Relaxed structures from a DFT study of these cases:
- a Ga vacancy with added 2 H near the interface of amorphous SiO2 on amorphous InGaZnO4 (model 2)
- a Ga vacancy near the interface of amorphous SiO2 on amorphous InGaZnO4 (model 2)

They can include metastable forms and reference structures, such as a clean host or a free molecule. Learned potentials proposed many of the starting structures, and made any amorphous part.

A periodic cell (Ga19H2In20O150Si35Zn20, charge -1), relaxed in r2SCAN:
246
Lattice="11 0 0 0 11 0 0 0 26.7144" pbc="T T T"
O 6.983 1.439 0.147
In 8.386 5.776 0.102
In 10.987 9.032 0.089
O 3.502 9.055 0.149
Zn 9.023 1.153 0.241
O 7.24 3.946 0.533
Zn 10.718 3.513 0.65
O 6.696 6.913 0.741
O 6.808 9.496 0.917
O 9.741 10.543 1.007
Zn 5.924 0.199 1.075
Ga 2.533 10.524 1.121
Zn 2.652 7.565 1.263
O 9.72 7.809 1.307
O 3.946 6.24 1.696
O 4.22 0.039 1.803
O 9.514 2.396 1.779
Zn 2.349 2.548 1.781
O 1.431 9.175 1.827
O 1.004 4.061 2.055
O 9.062 5.322 2.097
O 1.611 0.849 2.164
In 8.486 9.236 2.299
Zn 10.688 6.558 2.379
Zn 10.544 0.736 2.475
In 7.884 3.427 2.599
In 5.711 6.656 2.596
O 1.479 6.834 2.947
O 3.571 3.347 2.954
In 2.833 5.246 3.219
O 6.577 1.981 3.328
O 7.46 7.635 3.457
Ga 4.544 10.259 3.478
O 6.732 5.06 3.64
O 8.928 10.831 3.566
Ga 1.607 8.589 3.665
O 3.514 8.754 3.712
O 6.351 10.194 3.743
In 0.058 3.635 3.862
Ga 8.473 5.966 3.854
Zn 4.806 2.395 4.062
Zn 1.895 0.835 4.3
O 0.147 1.649 4.25
O 9.116 4.053 4.408
O 4.427 6.266 4.416
O 10.06 6.722 4.414
O 3.831 0.627 4.486
Ga 7.333 0.684 4.458
O 0.892 10.025 4.631
O 1.549 4.643 5.107
Zn 6.854 8.681 5.11
Zn 10.076 0.133 5.197
Ga 5.708 5.147 5.336
Ga 3.698 7.722 5.466
O 1.771 7.79 5.55
O 4.532 3.662 5.628
O 8.616 1.354 5.68
O 5.016 9.012 5.974
O 6.135 1.035 6.145
O 6.644 6.733 6.099
O 8.249 9.593 6.103
Ga 2.752 3.632 6.22
In 0.199 6.341 6.151
O 2.376 1.811 6.291
O 6.998 4.216 6.405
In 4.282 0.096 6.513
In 9.016 3.245 6.468
Ga 1.074 9.499 6.484
O 0.011 0.01 6.96
O 3.957 6.666 7.018
O 9.5 5.296 7.058
Zn 7.752 0.405 7.306
Zn 6.043 2.732 7.286
Ga 7.712 5.785 7.314
O 2.677 9.908 7.279
O 10.895 3.01 7.449
O 10.813 8.344 7.408
Ga 0.952 1.496 7.477
Zn 5.577 7.713 7.482
Ga 8.992 8.842 7.57
O 2.712 4.208 7.958
O 7.934 2.282 8.148
O 1.004 6.131 8.151
Ga 2.929 6.068 8.401
O 8.202 7.378 8.351
O 4.8 0.265 8.525
Zn 0.206 4.418 8.786
O 8.3 10.117 8.779
O 5.204 3.071 9.016
O 7.129 5.234 9.04
O 1.775 1.495 9.141
In 3.613 9.596 9.149
Ga 0.606 7.816 9.199
O 5.403 8.474 9.155
Zn 3.106 2.982 9.383
O 2.514 7.731 9.501
Ga 8.575 2.703 9.808
O 4.149 5.778 9.819
Ga 8.688 6.127 9.815
Ga 5.611 4.655 9.931
O 0.45 9.57 9.987
Zn 9.786 10.557 9.993
O 9.93 1.48 10.095
O 9.398 4.375 10.179
O 10.316 7.033 10.235
In 5.32 1.219 10.281
In 7.032 8.899 10.313
Ga 0.633 2.013 10.498
O 0.978 3.817 10.576
O 3.501 10.595 10.982
O 7.325 2.097 11.066
O 3.935 2.53 11.114
Ga 3.724 7.004 11.217
O 7.889 7.1 11.182
O 6.098 10.553 11.339
O 8.735 9.72 11.514
O 5.937 4.753 11.74
In 1.572 10.109 11.655
Zn 10.727 4.72 11.802
H 3.455 2.302 11.921
O 0.892 1.086 12.048
O 5.309 7.827 11.956
In 9.687 7.93 12.226
O 2.702 8.323 12.21
O 2.916 5.761 12.328
In 7.645 0.377 12.427
H 2.411 3.84 12.397
Zn 6.904 3.365 12.618
In 4.404 9.651 12.715
In 6.728 6.393 12.792
O 10.786 6.285 12.855
Zn 1.52 6.976 13.11
O 2.534 3.373 13.248
O 0.294 9.105 13.236
O 6.258 1.811 13.505
O 8.051 4.709 13.546
O 10.341 3.463 13.572
O 2.449 10.528 13.749
O 9.023 0.689 13.84
In 0.886 2.065 13.84
O 8.211 7.567 13.837
In 3.518 5.037 14.13
O 5.592 10.458 14.198
O 5.348 6.147 14.439
Si 1.161 9.846 14.418
Si 9.181 4.087 14.546
Si 5.646 0.97 14.752
O 0.203 0.052 15.005
O 2.21 6.412 15.092
Si 9.558 10.96 15.144
O 4.19 1.56 15.189
O 8.339 3.004 15.431
Si 8.191 8.092 15.36
O 8.997 9.478 15.363
O 1.686 2.53 15.621
O 4.048 8.194 15.574
O 9.857 5.005 15.734
Si 5.327 7.205 15.692
O 1.466 8.866 15.661
O 6.622 8.134 15.792
Si 2.54 7.712 15.996
O 6.617 1.125 16.061
Si 3.187 2.43 16.085
O 3.912 3.99 16.101
O 9.218 0.771 16.495
Si 8.01 1.839 16.486
O 8.874 7.222 16.525
O 5.122 6.229 16.977
Si 9.41 5.812 17.067
Si 4.672 4.739 17.386
O 3.151 1.955 17.617
O 2.549 7.525 17.595
O 5.931 3.871 17.832
O 8.255 5.044 17.908
O 7.989 2.401 18.004
O 10.57 6.139 18.155
O 0.754 0.775 18.383
Si 7.407 3.812 18.505
O 3.652 4.798 18.618
Si 2.026 1.766 18.752
O 1.401 3.171 19.249
Si 2.586 7.907 19.159
O 9.882 9.767 19.252
O 3.008 9.44 19.442
Si 10.869 0.047 19.546
Si 10.87 6.533 19.703
O 1.143 7.522 19.759
O 2.916 1.071 19.919
O 3.659 7.023 19.966
O 7.363 3.846 20.119
Si 3.813 5.432 20.108
O 9.943 1.131 20.34
O 9.707 7.417 20.431
O 0.145 5.138 20.507
Si 2.582 10.601 20.498
Si 1.275 3.977 20.649
Si 9.309 8.981 20.601
O 0.984 10.511 20.608
O 5.269 5.234 20.708
O 2.676 4.721 21.003
O 7.718 9.045 20.969
Si 6.495 4.433 21.36
Si 9.415 0.587 21.784
O 1.013 2.855 21.785
O 9.847 9.976 21.827
O 7.792 0.536 21.884
O 3.222 10.496 21.949
O 5.856 3.24 22.244
O 7.35 5.449 22.25
Si 7.261 10.012 22.224
O 5.669 9.877 22.322
O 10.055 1.518 22.932
Si 4.41 10.606 23.017
Si 0.478 2.264 23.185
O 4.881 1.1 23.393
O 9.624 4.989 23.412
O 8.798 7.401 23.366
Si 8.257 5.87 23.523
Si 5.306 2.633 23.62
O 7.868 9.741 23.71
O 1.389 1.215 24.038
O 3.95 3.363 24.188
O 0.482 3.487 24.224
O 0.939 6.01 24.298
Si 8.873 8.657 24.392
O 3.872 9.9 24.354
Si 10.779 4.894 24.515
O 6.464 2.826 24.749
O 3.221 7.345 24.819
O 10.317 9.143 24.849
O 7.552 5.629 24.925
Si 2.056 6.377 25.413
Si 3.993 8.666 25.384
O 5.58 8.352 25.465
Si 1.205 1.272 25.67
Si 3.461 3.52 25.726
O 8.152 8.183 25.793
O 2.755 4.958 25.922
O 10.228 4.9 26.06
O 10.783 1.841 26.194
O 2.379 2.364 26.258
O 1.527 10.81 26.273
Si 6.372 2.901 26.375
O 1.299 7.149 26.611
Si 6.736 8.268 26.563
O 4.765 3.173 26.666

A periodic cell (Ga19H2In20O150Si35Zn20, charge -1), relaxed in r2SCAN:
246
Lattice="11 0 0 0 11 0 0 0 26.7144" pbc="T T T"
In 8.366 5.779 0.091
O 3.504 9.078 0.147
In 10.979 9.056 0.092
Zn 9.011 1.178 0.246
O 6.968 1.45 0.154
O 7.23 3.953 0.532
Zn 10.71 3.537 0.656
O 6.681 6.919 0.735
O 6.802 9.502 0.914
Zn 5.9 0.191 1.04
O 9.732 10.571 1.013
Ga 2.529 10.545 1.119
Zn 2.649 7.587 1.257
O 9.718 7.846 1.32
O 3.937 6.258 1.696
O 4.214 0.062 1.804
O 9.504 2.421 1.783
Zn 2.344 2.572 1.785
O 1.43 9.196 1.822
O 0.995 4.081 2.066
O 9.047 5.348 2.089
O 1.608 0.87 2.165
In 8.479 9.266 2.303
Zn 10.68 6.58 2.372
Zn 10.539 0.764 2.475
In 7.877 3.454 2.605
In 5.7 6.682 2.595
O 1.47 6.856 2.945
O 3.554 3.367 2.977
In 2.819 5.269 3.217
O 6.571 2.027 3.367
O 7.447 7.665 3.451
Ga 4.542 10.284 3.481
O 6.723 5.09 3.644
O 8.914 10.869 3.568
Ga 1.606 8.611 3.657
O 3.515 8.774 3.703
Ga 8.464 5.996 3.846
O 6.348 10.228 3.751
In 0.052 3.65 3.877
Zn 4.796 2.424 4.079
Zn 1.89 0.848 4.289
O 0.142 1.663 4.253
O 9.111 4.084 4.409
O 4.417 6.287 4.414
O 10.048 6.758 4.4
O 3.828 0.651 4.491
Ga 7.327 0.717 4.473
O 0.892 10.042 4.623
O 1.544 4.668 5.113
Zn 6.855 8.715 5.109
Zn 10.055 0.146 5.192
Ga 5.701 5.185 5.342
Ga 3.694 7.745 5.46
O 1.771 7.811 5.544
O 8.61 1.394 5.699
O 4.528 3.689 5.664
O 5.001 9.045 5.966
In 0.177 6.381 6.138
O 6.639 6.781 6.089
O 8.257 9.625 6.098
O 6.129 1.057 6.18
Ga 2.738 3.657 6.223
O 2.375 1.833 6.293
O 6.995 4.264 6.407
In 4.27 0.12 6.521
In 9.001 3.292 6.485
Ga 1.065 9.505 6.476
O 10.986 0.007 6.942
O 9.491 5.339 7.042
O 3.972 6.671 7.007
Zn 7.77 0.448 7.319
Zn 6.04 2.782 7.274
Ga 7.718 5.853 7.304
O 2.663 9.927 7.279
Ga 0.925 1.487 7.445
O 10.909 3.03 7.387
O 10.798 8.355 7.4
Zn 5.57 7.758 7.473
Ga 8.982 8.884 7.584
O 2.675 4.207 7.994
O 1.039 6.173 8.108
O 7.91 2.323 8.191
Ga 2.952 6.121 8.411
O 8.196 7.422 8.369
O 4.663 0.412 8.556
Zn 0.516 4.359 8.679
O 8.265 10.156 8.782
O 5.219 3.146 9.042
O 7.128 5.281 9.012
O 1.741 1.479 9.106
O 5.382 8.583 9.109
Ga 0.578 7.811 9.194
In 3.574 9.662 9.169
Zn 3.198 2.821 9.271
O 2.493 7.763 9.515
O 4.18 5.85 9.813
Ga 8.69 6.1 9.833
Ga 8.595 2.71 9.857
Ga 5.637 4.738 9.937
O 9.947 1.478 10.046
O 0.361 9.548 9.99
Zn 9.711 10.573 10.053
In 5.53 1.306 10.213
O 10.316 6.987 10.235
In 6.992 8.886 10.327
O 9.223 4.367 10.404
Ga 0.634 2.02 10.49
O 0.9 3.827 10.521
O 3.373 10.542 11.034
O 7.362 2.04 11.117
O 3.78 2.164 11.077
H 3.326 1.302 11.216
O 7.863 7.092 11.178
Ga 3.685 7.007 11.251
O 6.023 10.558 11.301
O 8.665 9.699 11.542
In 1.47 10.035 11.671
O 5.931 4.707 11.753
Zn 10.689 4.705 11.797
O 0.915 1.082 12.029
O 5.287 7.837 11.956
In 9.666 7.911 12.23
O 2.91 5.7 12.301
O 2.648 8.273 12.273
H 3.28 2.925 12.503
In 7.502 0.265 12.565
Zn 7.004 3.357 12.634
In 4.338 9.643 12.746
In 6.731 6.371 12.79
O 10.761 6.272 12.871
Zn 1.519 6.858 13.136
O 0.224 9.135 13.229
O 2.891 3.115 13.392
O 6.21 1.888 13.557
O 10.432 3.447 13.598
O 8.117 4.689 13.559
In 1.026 2.064 13.814
O 8.194 7.56 13.836
O 2.431 10.498 13.771
O 8.977 0.639 13.864
In 3.577 4.955 14.06
O 5.691 10.494 14.112
O 5.369 6.119 14.418
Si 1.132 9.811 14.424
Si 9.256 4.065 14.559
Si 5.656 0.985 14.782
O 0.201 0.02 15.029
O 2.259 6.312 15.089
Si 9.559 10.933 15.163
O 4.186 1.405 15.313
O 8.411 2.985 15.447
Si 8.176 8.073 15.365
O 9 9.446 15.392
O 4.037 8.165 15.522
O 1.431 8.758 15.604
O 1.688 2.517 15.652
O 9.908 5 15.749
Si 5.322 7.181 15.667
O 6.6 8.133 15.777
Si 2.542 7.645 15.962
O 6.656 1.117 16.067
Si 3.2 2.4 16.098
O 3.968 3.933 16.087
O 9.237 0.737 16.522
Si 8.05 1.825 16.499
O 8.829 7.178 16.525
O 5.117 6.207 16.95
Si 9.429 5.798 17.073
Si 4.689 4.71 17.37
O 3.145 1.98 17.649
O 2.56 7.521 17.568
O 5.962 3.875 17.842
O 8.305 5.011 17.934
O 8.007 2.38 18.019
O 10.584 6.172 18.152
O 0.745 0.789 18.386
Si 7.432 3.794 18.519
O 3.662 4.785 18.597
Si 2.012 1.782 18.765
Si 2.6 7.913 19.129
O 1.38 3.184 19.261
O 9.857 9.787 19.253
O 3.02 9.448 19.416
Si 10.862 0.054 19.543
Si 10.882 6.559 19.701
O 1.16 7.54 19.745
O 2.89 1.079 19.94
O 3.676 7.025 19.93
O 7.375 3.828 20.134
Si 3.824 5.435 20.08
O 9.956 1.144 20.353
O 9.721 7.439 20.437
O 0.151 5.167 20.513
Si 2.575 10.593 20.484
Si 9.307 8.998 20.607
O 0.977 10.483 20.588
Si 1.277 4.002 20.653
O 5.281 5.237 20.682
O 2.686 4.739 20.987
O 7.717 9.055 20.981
Si 6.496 4.438 21.355
Si 9.419 0.601 21.793
O 1.015 2.891 21.801
O 9.847 9.99 21.836
O 7.796 0.55 21.894
O 3.213 10.474 21.937
O 7.349 5.462 22.24
Si 7.26 10.028 22.231
O 5.843 3.263 22.251
O 5.669 9.899 22.327
O 10.057 1.537 22.939
Si 4.396 10.618 23.006
Si 0.477 2.288 23.193
O 4.846 1.121 23.374
O 9.618 4.997 23.414
O 8.797 7.41 23.369
Si 8.251 5.879 23.516
Si 5.285 2.647 23.618
O 7.862 9.75 23.719
O 1.387 1.237 24.046
O 3.935 3.382 24.194
O 0.478 3.504 24.241
O 0.93 6.029 24.301
Si 8.869 8.665 24.395
O 3.868 9.918 24.352
Si 10.771 4.912 24.519
O 6.442 2.823 24.752
O 3.213 7.364 24.821
O 7.535 5.633 24.914
O 10.309 9.158 24.855
Si 2.047 6.398 25.415
Si 3.989 8.684 25.38
O 5.576 8.367 25.46
Si 1.196 1.293 25.676
Si 3.449 3.54 25.731
O 8.149 8.181 25.795
O 2.744 4.979 25.928
O 10.218 4.922 26.064
O 10.775 1.861 26.204
O 2.369 2.385 26.269
O 1.52 10.831 26.276
Si 6.356 2.91 26.377
O 1.292 7.171 26.613
Si 6.73 8.274 26.559
O 4.753 3.192 26.673

A periodic cell (Ga19H2In20O150Si35Zn20, net moment 1 μB), relaxed in r2SCAN:
246
Lattice="11 0 0 0 11 0 0 0 26.7144" pbc="T T T"
In 8.386 5.774 0.084
In 10.99 9.041 0.076
Zn 9.023 1.163 0.237
O 6.981 1.444 0.161
O 3.515 9.065 0.151
O 7.243 3.946 0.533
Zn 10.724 3.52 0.626
O 6.7 6.905 0.741
O 6.801 9.483 0.912
Zn 5.896 0.17 1
O 9.742 10.554 1.002
Ga 2.539 10.531 1.115
Zn 2.657 7.575 1.248
O 9.731 7.822 1.308
Zn 2.354 2.56 1.742
O 3.947 6.25 1.696
O 4.223 0.055 1.803
O 9.532 2.412 1.79
O 1.44 9.184 1.825
O 1.014 4.083 2.031
O 9.067 5.334 2.092
O 1.62 0.86 2.167
In 8.489 9.24 2.278
Zn 10.701 6.562 2.355
Zn 10.557 0.738 2.458
In 7.887 3.439 2.586
In 5.712 6.668 2.592
O 3.532 3.338 2.983
O 1.477 6.844 2.958
In 2.83 5.255 3.201
O 6.592 2.009 3.366
O 7.457 7.647 3.459
Ga 4.551 10.275 3.475
O 6.739 5.071 3.641
O 8.934 10.826 3.556
Ga 1.616 8.605 3.652
O 3.523 8.767 3.72
In 0.056 3.629 3.816
Ga 8.477 5.988 3.834
O 6.354 10.197 3.756
Zn 4.809 2.401 4.045
Zn 1.909 0.849 4.276
O 0.153 1.655 4.256
Ga 7.35 0.675 4.433
O 9.13 4.071 4.405
O 4.43 6.269 4.421
O 10.052 6.744 4.421
O 3.845 0.635 4.5
O 0.901 10.034 4.631
O 1.537 4.655 5.099
Zn 6.861 8.689 5.111
Zn 10.091 0.123 5.171
Ga 5.722 5.151 5.326
Ga 3.708 7.732 5.46
O 4.557 3.66 5.627
O 1.78 7.804 5.551
O 8.617 1.335 5.665
O 5.023 9.021 5.985
In 0.239 6.36 6.102
O 6.646 6.727 6.121
O 8.264 9.584 6.113
O 6.147 1.006 6.201
Ga 2.76 3.64 6.175
O 2.372 1.822 6.29
In 9.005 3.231 6.413
O 7.027 4.223 6.408
In 4.284 0.101 6.531
Ga 1.078 9.505 6.48
O 0.001 0.007 6.959
O 3.947 6.689 7.031
O 9.535 5.298 7.103
Zn 7.793 0.39 7.291
Zn 6.081 2.716 7.258
Ga 7.72 5.782 7.327
O 2.677 9.906 7.285
Ga 0.927 1.509 7.445
O 10.863 3.007 7.424
O 10.834 8.344 7.429
Zn 5.57 7.725 7.481
Ga 9.014 8.841 7.576
O 2.749 4.185 7.924
O 7.978 2.272 8.145
O 1.016 6.128 8.158
Ga 2.935 6.02 8.387
O 8.203 7.382 8.354
O 4.618 0.418 8.599
Zn 10.916 4.555 8.583
O 8.325 10.122 8.79
O 5.291 3.083 8.999
O 1.754 1.527 9.108
O 7.177 5.216 9.074
O 5.404 8.553 9.127
Zn 3.261 2.803 9.154
Ga 0.614 7.814 9.213
In 3.589 9.633 9.158
O 2.533 7.716 9.544
Ga 8.613 2.685 9.801
O 4.159 5.76 9.816
Ga 8.688 6.167 9.823
Ga 5.631 4.655 9.944
O 0.455 9.566 10.011
Zn 9.796 10.581 10.011
O 10 1.509 10.103
O 9.495 4.376 10.135
In 5.391 1.291 10.333
O 10.312 7.046 10.252
In 7.03 8.939 10.301
Ga 0.716 1.964 10.534
O 0.998 3.795 10.915
O 3.822 2.455 11.012
O 7.376 2.115 11.09
Ga 3.699 7.043 11.129
O 3.446 10.42 11.066
O 7.858 7.118 11.181
O 6.082 10.578 11.336
H 1.819 3.933 11.438
O 8.724 9.741 11.52
In 1.524 10.056 11.724
O 5.91 4.735 11.763
H 3.51 2.73 11.921
Zn 10.511 4.709 11.922
O 5.268 7.829 11.929
O 0.901 1.045 12.089
In 9.637 7.957 12.248
O 2.787 5.835 12.296
O 2.668 8.19 12.299
In 7.604 0.351 12.5
Zn 6.934 3.373 12.653
In 6.698 6.4 12.79
In 4.402 9.616 12.792
O 10.691 6.303 12.903
O 2.734 3.373 13.16
Zn 1.405 6.979 13.232
O 0.299 9.05 13.282
O 6.228 1.836 13.51
O 8.104 4.72 13.51
O 10.366 3.473 13.594
O 9.036 0.7 13.835
In 1.062 2.208 13.762
O 8.155 7.597 13.827
O 2.476 10.416 13.78
In 3.509 4.984 14.1
O 5.667 10.47 14.18
O 5.305 6.145 14.409
Si 1.156 9.816 14.478
Si 9.196 4.092 14.568
Si 5.651 0.982 14.77
O 0.214 0.025 15.024
O 2.208 6.383 15.078
Si 9.574 10.976 15.144
O 4.176 1.495 15.218
O 8.962 9.502 15.346
O 8.32 3.02 15.418
Si 8.164 8.113 15.36
O 1.699 2.557 15.618
O 4.028 8.176 15.564
O 9.86 5.014 15.749
Si 5.307 7.185 15.687
O 1.437 8.81 15.702
O 6.593 8.124 15.787
Si 2.534 7.672 16.017
O 6.627 1.144 16.068
Si 3.2 2.422 16.096
O 3.945 3.959 16.113
O 9.231 0.793 16.489
Si 8.022 1.856 16.493
O 8.867 7.233 16.501
O 5.124 6.203 16.961
Si 9.402 5.833 17.076
Si 4.679 4.718 17.401
O 3.132 1.937 17.62
O 2.568 7.478 17.608
O 5.939 3.864 17.863
O 8.243 5.068 17.908
O 8.018 2.424 18.004
O 10.562 6.164 18.155
O 0.74 0.766 18.387
Si 7.421 3.824 18.521
O 3.647 4.795 18.619
Si 2.011 1.754 18.76
O 1.393 3.164 19.249
Si 2.591 7.892 19.171
O 9.864 9.762 19.258
O 3.01 9.429 19.436
Si 10.859 0.036 19.552
Si 10.867 6.538 19.71
O 1.143 7.521 19.761
O 2.902 1.06 19.925
O 3.66 7.012 19.985
O 7.391 3.852 20.132
Si 3.811 5.42 20.115
O 9.943 1.125 20.352
O 9.704 7.415 20.444
O 0.141 5.137 20.5
Si 2.575 10.585 20.497
Si 1.269 3.973 20.648
Si 9.301 8.978 20.612
O 0.977 10.486 20.604
O 5.272 5.214 20.698
O 2.672 4.71 21.006
O 7.71 9.038 20.98
Si 6.503 4.434 21.363
Si 9.41 0.583 21.794
O 1 2.855 21.785
O 9.84 9.972 21.838
O 7.787 0.533 21.893
O 3.211 10.481 21.951
O 7.344 5.467 22.246
Si 7.252 10.011 22.229
O 5.872 3.241 22.25
O 5.661 9.878 22.325
O 10.05 1.514 22.944
Si 4.402 10.608 23.012
Si 0.472 2.265 23.185
O 4.867 1.106 23.385
O 9.618 4.986 23.406
O 8.809 7.402 23.371
Si 8.255 5.875 23.517
Si 5.306 2.633 23.616
O 7.853 9.736 23.72
O 1.39 1.22 24.039
O 3.954 3.371 24.189
O 0.48 3.487 24.228
O 0.935 6.015 24.295
Si 8.873 8.661 24.39
O 3.875 9.912 24.361
Si 10.776 4.897 24.505
O 6.459 2.815 24.754
O 3.213 7.354 24.821
O 10.312 9.161 24.849
O 7.544 5.628 24.917
Si 2.051 6.382 25.409
Si 3.994 8.671 25.379
O 5.579 8.342 25.46
Si 1.206 1.276 25.665
Si 3.463 3.53 25.722
O 8.158 8.174 25.796
O 2.752 4.965 25.924
O 10.227 4.909 26.054
O 10.786 1.844 26.2
O 2.381 2.37 26.262
O 1.528 10.816 26.275
Si 6.368 2.904 26.376
O 1.296 7.153 26.613
Si 6.736 8.255 26.553
O 4.763 3.182 26.673

A periodic cell (Ga19H2In20O150Si35Zn20, net moment 1 μB), relaxed in r2SCAN:
246
Lattice="11 0 0 0 11 0 0 0 26.7144" pbc="T T T"
In 8.385 5.769 0.092
In 10.985 9.033 0.077
O 3.513 9.056 0.14
Zn 9.021 1.161 0.244
O 6.98 1.441 0.162
O 7.24 3.943 0.546
Zn 10.724 3.516 0.638
O 6.695 6.9 0.735
O 6.797 9.478 0.914
Zn 5.889 0.163 0.985
O 9.739 10.55 1.009
Ga 2.537 10.518 1.106
Zn 2.657 7.563 1.242
O 9.724 7.82 1.31
O 3.944 6.239 1.697
O 4.222 0.042 1.795
O 9.528 2.408 1.797
Zn 2.357 2.549 1.753
O 1.441 9.171 1.818
O 1.012 4.062 2.049
O 9.062 5.33 2.098
O 1.618 0.847 2.159
In 8.484 9.242 2.286
Zn 10.688 6.562 2.368
Zn 10.552 0.735 2.461
In 7.888 3.439 2.603
In 5.711 6.661 2.589
O 3.537 3.333 2.99
O 1.474 6.83 2.951
In 2.821 5.243 3.202
O 6.587 2.018 3.389
O 7.453 7.649 3.452
Ga 4.552 10.265 3.469
O 6.734 5.074 3.649
Ga 1.615 8.585 3.645
O 8.92 10.841 3.562
O 3.523 8.757 3.714
In 0.05 3.61 3.837
Ga 8.474 5.986 3.844
O 6.35 10.206 3.775
Zn 4.805 2.404 4.062
Zn 1.903 0.81 4.252
O 0.158 1.631 4.263
O 9.128 4.068 4.417
O 4.419 6.259 4.418
O 10.05 6.75 4.415
O 3.838 0.631 4.485
Ga 7.346 0.69 4.457
O 0.897 10.008 4.62
O 1.535 4.63 5.116
Zn 6.861 8.695 5.11
Zn 10.063 0.117 5.176
Ga 5.708 5.161 5.336
Ga 3.701 7.718 5.458
O 1.776 7.777 5.554
O 8.614 1.371 5.692
O 4.541 3.656 5.665
O 4.998 9.025 5.983
In 0.193 6.334 6.131
O 6.642 6.765 6.096
O 8.27 9.598 6.105
O 6.133 1.014 6.232
Ga 2.741 3.61 6.191
O 2.39 1.784 6.318
O 7.008 4.246 6.408
In 4.263 0.101 6.512
In 9.017 3.276 6.473
Ga 1.063 9.46 6.464
O 10.969 10.955 6.943
O 3.985 6.645 7.019
O 9.503 5.322 7.074
Zn 7.801 0.421 7.303
Zn 6.068 2.755 7.261
Ga 7.722 5.835 7.3
O 2.654 9.901 7.275
Ga 0.909 1.44 7.426
O 10.91 2.99 7.399
O 10.818 8.317 7.436
Zn 5.571 7.746 7.478
Ga 9.004 8.857 7.58
O 2.688 4.117 7.984
O 1.081 6.143 8.125
O 7.943 2.298 8.191
Ga 2.973 6.019 8.384
O 8.19 7.415 8.38
O 4.501 0.523 8.593
Zn 0.577 4.307 8.664
O 8.287 10.136 8.787
O 5.26 3.113 9.041
O 7.105 5.287 9.012
O 1.7 1.408 9.108
Zn 3.292 2.564 9.094
O 5.37 8.63 9.093
Ga 0.594 7.76 9.212
In 3.54 9.673 9.153
O 2.531 7.738 9.569
O 4.157 5.78 9.822
Ga 8.677 6.086 9.824
Ga 8.613 2.695 9.853
Ga 5.639 4.699 9.943
O 0.38 9.498 10.042
Zn 9.745 10.558 10.03
O 9.954 1.462 10.11
In 5.561 1.293 10.229
O 10.318 6.947 10.247
In 7.015 8.889 10.287
O 9.169 4.36 10.439
Ga 0.649 2.03 10.491
O 0.872 3.835 10.536
O 7.373 2.039 11.118
O 3.791 2.135 11.063
Ga 3.693 7.075 11.112
O 3.366 10.405 11.082
O 7.848 7.094 11.166
H 3.312 1.315 11.289
O 6.044 10.545 11.308
O 8.691 9.699 11.535
In 1.446 10.048 11.721
O 5.883 4.703 11.773
Zn 10.648 4.725 11.777
O 5.271 7.833 11.907
O 0.985 1.103 12.041
In 9.634 7.905 12.216
O 2.829 5.881 12.323
H 3.271 3.058 12.41
O 2.67 8.179 12.35
In 7.545 0.279 12.546
Zn 7.002 3.365 12.627
In 6.72 6.374 12.78
In 4.405 9.622 12.774
O 10.707 6.268 12.892
O 2.834 3.309 13.263
Zn 1.39 6.965 13.262
O 0.291 9.05 13.296
O 6.246 1.867 13.535
O 10.393 3.48 13.575
O 8.082 4.717 13.564
O 9.032 0.657 13.827
In 1.005 2.16 13.779
O 8.166 7.587 13.824
O 2.478 10.428 13.766
In 3.564 5.04 14.11
O 5.703 10.492 14.143
O 5.339 6.187 14.41
Si 1.169 9.819 14.475
Si 9.229 4.092 14.557
Si 5.67 0.999 14.774
O 0.232 0.049 15.002
O 2.235 6.389 15.095
Si 9.585 10.955 15.141
O 4.187 1.473 15.237
O 8.392 2.995 15.425
Si 8.19 8.097 15.357
O 9.029 9.464 15.354
O 1.722 2.617 15.578
O 4.048 8.196 15.576
O 9.899 5.009 15.745
Si 5.338 7.218 15.696
O 1.456 8.821 15.703
O 6.619 8.163 15.79
Si 2.556 7.687 16.028
O 6.647 1.142 16.071
Si 3.213 2.44 16.075
O 3.982 3.972 16.086
O 9.242 0.757 16.493
Si 8.051 1.843 16.494
O 8.857 7.2 16.504
O 5.154 6.216 16.956
Si 9.432 5.815 17.075
Si 4.711 4.726 17.389
O 3.12 1.968 17.6
O 2.585 7.492 17.616
O 5.971 3.871 17.848
O 8.293 5.038 17.924
O 8.033 2.402 18.008
O 10.592 6.174 18.148
O 0.742 0.774 18.372
Si 7.447 3.806 18.524
O 3.67 4.797 18.599
Si 2.01 1.767 18.746
O 1.386 3.17 19.244
Si 2.61 7.897 19.182
O 9.874 9.766 19.248
O 3.032 9.432 19.448
Si 10.866 0.043 19.542
Si 10.883 6.543 19.708
O 1.161 7.524 19.77
O 2.913 1.069 19.899
O 3.681 7.007 19.981
O 7.399 3.831 20.136
Si 3.827 5.413 20.102
O 9.948 1.13 20.342
O 9.716 7.42 20.434
O 0.149 5.143 20.502
Si 2.587 10.602 20.49
Si 1.274 3.976 20.646
Si 9.31 8.982 20.602
O 0.989 10.498 20.59
O 5.285 5.197 20.686
O 2.684 4.706 20.988
O 7.719 9.041 20.969
Si 6.51 4.419 21.364
Si 9.416 0.586 21.785
O 1.012 2.859 21.787
O 9.85 9.976 21.827
O 7.793 0.533 21.883
O 3.22 10.52 21.945
O 7.346 5.454 22.249
Si 7.257 10.011 22.22
O 5.872 3.23 22.253
O 5.665 9.879 22.312
O 10.054 1.517 22.933
Si 4.411 10.609 23.011
Si 0.476 2.264 23.184
O 4.89 1.095 23.412
O 9.618 4.98 23.411
O 8.805 7.396 23.368
Si 8.255 5.869 23.52
Si 5.314 2.629 23.626
O 7.859 9.734 23.709
O 1.389 1.216 24.039
O 3.956 3.362 24.192
O 0.48 3.482 24.23
O 0.934 6.008 24.293
O 3.87 9.892 24.343
Si 8.872 8.657 24.387
Si 10.775 4.891 24.51
O 6.466 2.826 24.762
O 3.219 7.338 24.817
O 10.311 9.155 24.846
O 7.546 5.627 24.922
Si 2.051 6.373 25.407
Si 3.994 8.659 25.37
O 5.581 8.342 25.454
Si 1.203 1.271 25.667
Si 3.462 3.52 25.724
O 8.156 8.178 25.793
O 2.748 4.955 25.924
O 10.228 4.902 26.059
O 10.784 1.84 26.205
O 2.381 2.36 26.264
O 1.523 10.808 26.27
Si 6.368 2.904 26.384
O 1.297 7.148 26.607
Si 6.735 8.252 26.552
O 4.761 3.175 26.677
